Relaxed surfaces of Ge31MoAsTe7Se24 (Cm)

Miller indices refer to the conventional cell with roughly a = 16.9 Å, b = 15.9 Å, c = 11.6 Å, beta = 94.7°. A slab's termination, or an adsorbate's site, needn't be the most stable one. Unless it was free, the lattice is the bulk crystal's, which may come from another functional.

A (001) slab (1 As, 31 Ge, 1 Mo, 24 Se and 7 Te atoms, net moment 3 μB), relaxed in r2SCAN+rVV10 with the first 32 atoms held:
64
Lattice="11.5489 0 0 -0.6622 11.5299 0 0 0 23.445" pbc="T T F"
Ge 0.565 2.092 10.148
Ge 6.353 2.284 10.139
Ge 8.971 5.056 10.139
Ge 0.212 7.826 10.141
Ge 8.831 10.846 10.148
Ge 3.086 10.869 10.141
Ge 3.499 5.055 10.226
Ge 6.04 7.747 10.226
Te 0.635 4.873 10.331
Te 0.291 10.63 10.326
Te 6.058 10.616 10.331
Se 3.746 1.943 10.382
Se 9.509 1.926 10.378
As 6.4 4.861 10.442
Se 3.436 7.661 10.43
Se 9.162 7.678 10.382
Ge 3.6 2.025 13.031
Ge 9.377 2.05 13.001
Ge 3.332 7.759 13.036
Ge 9.072 7.819 13.031
Mo 6.504 4.764 13.121
Ge 0.456 4.992 13.072
Ge 0.194 10.722 13.108
Ge 5.929 10.788 13.072
Se 6.744 1.999 13.235
Se 9.277 4.682 13.235
Se 0.66 7.543 13.25
Se 3.394 10.438 13.25
Se 0.977 1.801 13.253
Se 3.882 4.651 13.276
Se 6.466 7.387 13.276
Se 9.144 10.451 13.253
Se 0.833 1.966 7.602
Se 6.6 1.979 7.601
Se 9.289 4.827 7.601
Ge 0.347 5.128 7.592
Se 0.522 7.722 7.606
Se 3.207 10.566 7.606
Se 8.972 10.586 7.602
Ge 0.005 10.9 7.573
Ge 5.787 10.89 7.592
Se 3.569 4.814 7.674
Se 6.286 7.69 7.674
Ge 3.408 2.26 7.767
Ge 9.162 2.254 7.751
Ge 3.093 7.985 7.791
Ge 8.826 7.998 7.767
Ge 6.181 5.068 7.87
Se 9.696 1.749 15.73
Se 3.928 1.718 15.759
Ge 0.671 1.928 15.797
Ge 6.437 1.892 15.791
Ge 3.556 4.968 15.809
Ge 9.367 4.995 15.791
Se 3.608 7.498 15.775
Se 9.397 7.51 15.759
Ge 0.379 7.692 15.8
Ge 6.131 7.695 15.809
Ge 3.229 10.711 15.8
Ge 9.001 10.75 15.797
Te 6.592 4.68 15.894
Te 0.804 4.672 16.013
Te 0.501 10.432 16.019
Te 6.268 10.459 16.013

A (010) slab (2 As, 62 Ge, 2 Mo, 48 Se and 14 Te atoms, net moment 6 μB), relaxed in r2SCAN+rVV10 with the first 80 atoms held:
128
Lattice="11.5054 0 0 1.1576 16.7544 0 0 0 34.3902" pbc="T T F"
Ge 0.005 0 13.231
Te 2.971 0.314 13.231
Te 8.723 0.316 13.231
Ge 5.963 4.299 13.231
Ge 11.745 4.258 13.231
Se 3.373 4.621 13.231
Se 9.111 4.61 13.231
Ge 0.892 8.414 13.231
Mo 6.349 8.646 13.231
As 3.666 8.688 13.231
Te 9.238 8.674 13.231
Ge 6.501 12.597 13.231
Ge 12.283 12.61 13.231
Se 3.897 12.958 13.231
Se 9.654 12.987 13.231
Ge 6.895 16.743 13.231
Ge 8.976 6.389 15.126
Ge 3.296 6.466 15.081
Se 6.377 6.81 15.112
Ge 3.483 10.44 15.137
Se 6.605 10.705 15.076
Ge 3.79 14.75 15.14
Ge 9.534 14.759 15.128
Se 0.314 2.499 15.219
Se 6.052 2.494 15.222
Se 0.681 6.712 15.194
Se 0.856 10.852 15.204
Se 6.922 15.033 15.211
Se 1.187 15.055 15.216
Ge 2.916 2.19 15.323
Ge 8.669 2.197 15.304
Ge 9.276 10.545 15.293
Ge 5.664 0.044 17.175
Ge 11.471 0.055 17.2
Se 3.032 0.389 17.215
Se 8.802 0.419 17.204
Ge 5.986 4.105 17.216
Ge 0.3 4.191 17.203
Te 3.266 4.506 17.18
Te 8.999 4.5 17.197
Ge 6.243 8.421 17.215
Ge 12.05 8.433 17.19
Se 3.611 8.766 17.175
Se 9.381 8.796 17.187
Ge 6.565 12.483 17.174
Ge 0.879 12.568 17.187
Te 3.845 12.883 17.21
Te 9.577 12.877 17.193
Ge 8.697 2.167 19.097
Ge 3.494 10.567 19.067
Ge 9.248 10.574 19.087
Se 0.277 2.475 19.187
Se 0.608 6.678 19.174
Se 6.344 6.656 19.179
Se 0.893 10.876 19.171
Se 6.631 10.871 19.169
Se 1.26 15.089 19.196
Ge 2.904 2.063 19.253
Se 6.026 2.328 19.314
Ge 3.211 6.373 19.25
Ge 8.955 6.381 19.262
Ge 3.875 14.843 19.309
Ge 9.555 14.767 19.264
Se 6.956 15.188 19.278
Ge 0.313 0.037 21.16
As 3.087 0.311 21.16
Mo 5.77 0.268 21.16
Te 8.659 0.297 21.16
Ge 5.922 4.219 21.16
Ge 11.704 4.233 21.16
Se 3.319 4.581 21.16
Se 9.076 4.61 21.16
Ge 0.584 8.378 21.16
Ge 6.316 8.366 21.16
Te 3.55 8.691 21.16
Te 9.301 8.693 21.16
Ge 12.324 12.636 21.16
Ge 6.541 12.676 21.16
Se 3.952 12.999 21.16
Se 9.69 12.987 21.16
Ge 9.143 10.734 7.47
Se 0.852 10.831 7.477
Ge 3.399 10.757 7.472
Se 6.591 10.797 7.522
Te 3.768 13.03 8.964
Te 9.494 12.948 9.061
Se 3.7 8.98 9.291
Ge 6.226 8.957 9.294
Se 9.479 8.974 9.281
Ge 12.03 8.999 9.266
Ge 6.39 12.536 9.309
Ge 12.245 12.585 9.298
Ge 9.273 10.738 11.123
Se 0.817 10.764 11.229
Ge 3.481 10.536 11.347
Se 6.578 10.599 11.353
Ge 3.644 14.771 11.4
Ge 9.386 14.793 11.415
Se 1.179 14.953 11.437
Ge 8.895 6.491 11.487
Se 0.734 6.697 11.454
Se 6.402 6.735 11.546
Se 6.918 14.922 11.456
Ge 3.237 6.63 11.568
Ge 3.816 15.007 22.823
Se 6.981 15.112 22.844
Se 6.339 6.544 22.935
Ge 9.474 14.868 22.904
Se 1.312 15.074 22.936
Ge 2.903 2.159 23.043
Se 6 2.222 23.037
Ge 3.065 6.394 22.99
Ge 8.808 6.415 22.975
Se 0.6 6.575 22.953
Se 0.239 2.387 23.161
Ge 8.694 2.361 23.268
Se 3.121 0.602 25.1
Ge 5.647 0.58 25.096
Se 8.9 0.597 25.109
Ge 11.451 0.622 25.124
Ge 5.811 4.159 25.082
Ge 11.667 4.208 25.093
Te 8.915 4.571 25.33
Te 3.189 4.652 25.426
Ge 2.82 2.38 26.918
Se 6.012 2.42 26.868
Ge 8.565 2.356 26.92
Se 0.274 2.454 26.913

A (001) slab (1 As, 31 Ge, 1 Mo, 24 Se and 7 Te atoms, net moment 3 μB), relaxed in r2SCAN+rVV10 with the first 32 atoms held:
64
Lattice="11.5489 0 0 -0.6622 11.5299 0 0 0 23.6122" pbc="T T F"
Ge 3.024 2.57 10.183
Ge 8.801 2.595 10.152
Ge -0.121 5.537 10.223
Ge 2.755 8.303 10.187
Ge 8.495 8.364 10.183
Ge 5.352 11.333 10.223
Mo 5.927 5.308 10.273
Ge -0.383 11.266 10.259
Se 0.4 2.346 10.404
Se 6.167 2.544 10.386
Se 3.306 5.196 10.427
Se 8.701 5.227 10.386
Se 5.889 7.932 10.427
Se 0.084 8.088 10.401
Se 2.817 10.983 10.401
Se 8.568 10.996 10.404
Ge 0.275 2.35 13.029
Ge 3.121 5.351 13.049
Ge -0.057 8.108 13.032
Ge 5.723 8.107 13.049
Ge 2.789 11.122 13.032
Ge 8.556 11.121 13.029
Ge 6.035 2.369 13.062
Ge 8.868 5.369 13.062
Te 0.33 5.139 13.202
Te 6.092 5.152 13.153
Te 0.004 10.901 13.215
Te 5.775 10.906 13.202
Se 3.472 2.185 13.287
Se 9.242 2.178 13.271
Se 3.138 7.941 13.306
Se 8.904 7.938 13.287
Te 0.243 5.239 7.423
Te -0.084 10.984 7.366
Te 5.67 10.987 7.423
Se 9.075 2.336 7.645
Se 3.299 2.356 7.656
As 5.911 5.324 7.691
Se 3.008 8.065 7.673
Se 8.724 8.101 7.656
Ge 0.1 2.532 7.781
Ge 5.868 2.786 7.764
Ge 3.06 5.49 7.804
Ge 8.442 5.512 7.764
Ge 5.581 8.16 7.804
Ge -0.246 8.255 7.774
Ge 2.631 11.302 7.774
Ge 8.364 11.285 7.781
Se 0.565 2.228 15.746
Se 6.338 2.238 15.689
Se 9.016 5.074 15.689
Se 0.237 7.996 15.746
Se 2.917 10.834 15.746
Se 8.695 10.838 15.746
Ge 3.112 2.495 15.848
Ge 8.902 2.5 15.811
Se 3.261 5.072 15.757
Se 6.01 7.983 15.757
Ge 8.575 8.28 15.848
Ge 0.037 5.45 15.929
Ge 5.792 5.436 15.932
Ge 2.791 8.269 15.861
Ge -0.318 11.205 15.95
Ge 5.448 11.18 15.929

A (110) slab (1 As, 31 Ge, 1 Mo, 24 Se and 7 Te atoms, net moment 3.2 μB), relaxed in r2SCAN+rVV10 with the first 32 atoms held:
64
Lattice="11.5054 0 0 0.5788 11.5344 0 0 0 23.4761" pbc="T T F"
Ge 8.697 8.442 10.145
Ge 5.986 11.142 10.112
Ge 8.397 2.704 10.164
Ge 2.717 2.79 10.184
Ge 0.313 5.477 10.179
Ge 2.904 8.259 10.187
Ge 11.805 11.214 10.161
Mo 5.77 5.645 10.338
Se 11.608 2.891 10.435
Se 5.798 3.019 10.443
As 3.087 5.676 10.367
Te 8.659 5.666 10.357
Se 6.026 8.409 10.414
Se 11.782 8.604 10.422
Te 8.999 11.442 10.369
Te 3.266 11.458 10.361
Ge 2.904 5.638 12.957
Ge 5.664 2.743 13.078
Ge 11.471 2.769 13.067
Ge 8.697 5.606 13.142
Se 6.026 5.873 13.094
Ge 5.922 8.515 13.054
Ge 11.704 8.525 13.063
Ge 3.211 11.391 13.148
Ge 8.955 11.389 13.162
Se 0.029 0.13 13.302
Se 5.765 0.111 13.291
Se 3.032 3.022 13.286
Se 8.802 3.035 13.315
Se 11.782 5.891 13.288
Se 3.319 8.777 13.302
Se 9.076 8.798 13.323
Se 2.94 2.85 7.62
Se 8.691 2.823 7.617
Ge 8.509 5.39 7.597
Se 11.695 5.734 7.633
Se 3.158 8.562 7.617
Se 8.922 8.585 7.614
Ge 3.01 11.154 7.598
Ge 8.745 11.167 7.591
Se 6.166 11.487 7.621
Se 11.937 11.504 7.621
Ge 5.481 2.605 7.811
Ge 11.274 2.558 7.8
Ge 2.825 5.444 7.767
Se 5.872 5.67 7.753
Ge 5.72 8.255 7.77
Ge 11.527 8.297 7.784
Se 6.231 8.799 15.715
Ge 2.737 2.918 15.836
Ge 8.485 2.883 15.846
Se 0.218 3.079 15.789
Se 5.951 3.067 15.784
Ge 5.857 5.57 15.762
Ge 11.694 5.596 15.834
Ge 3.015 8.646 15.845
Ge 8.761 8.655 15.838
Se 0.497 8.837 15.779
Ge 6.192 11.342 15.824
Ge 11.968 11.357 15.84
Te 8.885 5.894 16.011
Te 2.884 0.131 16.124
Te 8.634 0.131 16.107
Te 3.167 5.885 16.156

A (20-1) slab (2 As, 62 Ge, 2 Mo, 48 Se and 14 Te atoms, net moment 4.9 μB), relaxed in r2SCAN+rVV10 with the first 48 atoms held:
128
Lattice="15.8575 0 0 -7.9288 13.7684 0 0 0 28.5807" pbc="T T F"
Se 6.084 3.366 12.668
Se 9.774 3.366 12.668
Te 0 6.73 12.711
Te 7.929 6.692 12.658
Te -3.98 13.619 12.717
Te 3.98 13.619 12.717
Se 1.991 3.286 12.816
Se 13.867 3.286 12.816
Se 3.973 6.73 12.841
Se 11.885 6.73 12.841
Se -1.985 10.188 12.823
Se 1.985 10.188 12.823
Se 0 13.615 12.808
Se 5.965 10.225 12.895
Se 9.892 10.225 12.895
Se 7.929 13.633 12.874
Ge 7.929 2.133 14.105
Ge 3.986 2.252 14.054
Ge 11.872 2.252 14.054
Ge 0 2.116 14.193
Ge -2.073 5.544 14.172
Ge 2.073 5.544 14.172
Ge 5.866 5.583 14.165
Ge 9.991 5.583 14.165
Ge -3.97 9.07 14.177
Ge 0 9.134 14.157
Ge 3.97 9.07 14.177
Ge -1.909 12.44 14.165
Ge 1.909 12.44 14.165
Ge -6.078 12.45 14.29
Ge 6.078 12.45 14.29
Ge 7.929 9.356 14.374
Te 3.966 4.404 16.2
Te 11.891 4.404 16.2
Te 0 11.297 16.211
Se 5.948 0.984 16.296
Se 9.909 0.984 16.296
Se 7.929 4.398 16.334
Se 5.956 7.845 16.286
Se 9.902 7.845 16.286
Se -1.988 7.86 16.328
Se 1.988 7.86 16.328
Se -3.985 11.3 16.308
Se 3.985 11.3 16.308
As 7.929 11.392 16.279
Se 1.882 0.917 16.438
Se 13.976 0.917 16.438
Se 0 4.426 16.356
Ge 7.942 0.077 8.134
Ge 6.06 3.351 8.184
Te 0.001 2.129 8.97
Te -4.025 9.03 9.005
Te 4.009 9.072 8.989
Se -1.992 5.613 9.233
Se 11.902 2.145 9.328
Se 1.972 5.622 9.279
Se 0 9.04 9.273
Se 7.923 9.069 9.313
Se -6.008 12.45 9.316
Se 5.977 12.462 9.295
Se -1.924 12.568 9.333
Se 1.917 12.602 9.313
Se 4.02 2.199 9.367
Se 6.042 5.499 9.54
Se 9.788 5.525 9.492
As 7.9 2.233 9.563
Ge 13.864 0.995 10.545
Ge -0.035 4.503 10.49
Ge -1.955 7.859 10.51
Ge 1.938 7.896 10.537
Ge 4.126 11.342 10.547
Ge 1.871 0.904 10.578
Ge 11.95 4.478 10.615
Ge 9.857 7.852 10.575
Ge 6.005 8.091 10.59
Ge -4.126 11.299 10.575
Ge 7.91 11.324 10.642
Ge 5.902 1.006 10.74
Ge 10.11 1.031 10.709
Ge 3.793 4.514 10.721
Ge -0.004 11.248 10.656
Mo 7.945 4.466 10.937
Ge 5.985 10.138 17.476
Ge 9.841 10.119 17.518
Ge 9.817 3.228 17.64
Ge 0.02 6.739 17.64
Ge 7.956 6.75 17.555
Ge -3.942 13.59 17.589
Ge 4.007 13.599 17.564
Ge -0.003 13.709 17.624
Ge 1.844 3.221 17.727
Ge 6.024 3.236 17.669
Ge -2.089 10.091 17.657
Ge 2.042 10.053 17.706
Ge -1.882 3.439 17.829
Ge -3.837 6.732 17.796
Ge 3.914 6.791 17.754
Mo 7.923 13.585 17.829
Se -2.18 5.442 19.606
Se 6.078 12.44 19.602
Se -6.083 12.467 19.578
Te 0.025 1.963 19.671
Se 11.927 2.027 19.741
Se 3.949 2.091 19.742
Se 2.107 5.582 19.718
Se 5.972 5.579 19.705
Se 7.929 9.038 19.692
Se 9.816 5.62 19.801
Te 4.078 9.038 19.816
Se 0.156 9.066 19.776
Se -1.986 12.412 19.839
Se 2.057 12.465 19.803
Te 7.908 2.123 20.005
Te -3.896 8.976 20.053
Ge 2.076 0.856 21.047
Ge 11.959 4.436 20.97
Ge 3.941 4.491 21.003
Ge 7.934 11.296 20.984
Ge 1.969 7.784 21.087
Ge 6.094 7.781 21.088
Ge 0.101 11.191 21.078
Ge -4.031 11.427 21.075
Ge 13.426 0.62 21.245
Ge 5.749 0.907 21.193
Ge 7.864 4.615 21.181
Ge 9.728 7.852 21.165
Ge 10.541 0.658 21.339
Ge 4.027 11.949 21.273
